MgInS2I (P2/m)

This crystal was built from MgAlSe2I (P2/m; itself a randomly generated crystal) by replacing Al by In, then replacing Se by S.

We optimised the atoms and lattice with plane-wave PBEsol in GPAW, keeping the symmetry. We then ran the hybrid HSE06@PBE (GPAW) on the result. For comparison we relaxed it with the machine-learned potential PET-MAD-S 1.6.

Computing times, on virtual CPUs of a shared server
Method | k-points | One run
PBEsol (GPAW) | 9×10×5 | 3.9 min on 2 CPUs
HSE06@PBE (GPAW) | 5×6×3 | 2.9 min on 4 CPUs
PET-MAD-S 1.6 | n/a | under 1 s on 1 CPU
One run is the wall time to compute the 5-atom cell from scratch, at fixed geometry with those k-points, plus any analysis of its bands, orbitals and charges, which differs between methods.

A machine-learned potential finds that this structure, once disturbed, distorts and gains at least 194 meV per atom. Spin-orbit coupling is left out of the properties listed below, though the crystal holds I. The formation energy's elemental references include the I2 molecule and the S8 molecule.

The crystal is monoclinic, P2/m (No. 10), with a = 4.638 Å, b = 3.789 Å, c = 7.652 Å, β = 103.2°. Its sites are Mg 1h (1/2, 1/2, 1/2); In 1d (1/2, 0, 0); S 2n (0.332, 1/2, 0.175); I 1c (0, 0, 1/2). Mg has 4 I at 2.99 and 2 S at 2.43 Å; In has 4 S at 2.54 Å.

Band gap (eV): PBEsol gives 0.96, HSE06@PBE gives 1.78
Formation energy (eV/atom): PBEsol gives −0.729, PET-MAD-S 1.6 gives −0.881
Volume per atom (Å³): PBEsol gives 26.18, PET-MAD-S 1.6 gives 26.88
Bulk modulus (GPa): PET-MAD-S 1.6 gives 34
Harmonic-mean electron mass (m_e): PBEsol gives 0.179
Harmonic-mean hole mass (m_e): PBEsol gives 0.48

In PBEsol the gap is indirect; the valence edge is mainly S p and I p; the conduction edge is mainly In s, S s and S p.

At 0 K, PET-MAD-S 1.6 finds it unstable, with imaginary vibration in a supercell of 80 atoms (down to 37i cm⁻¹).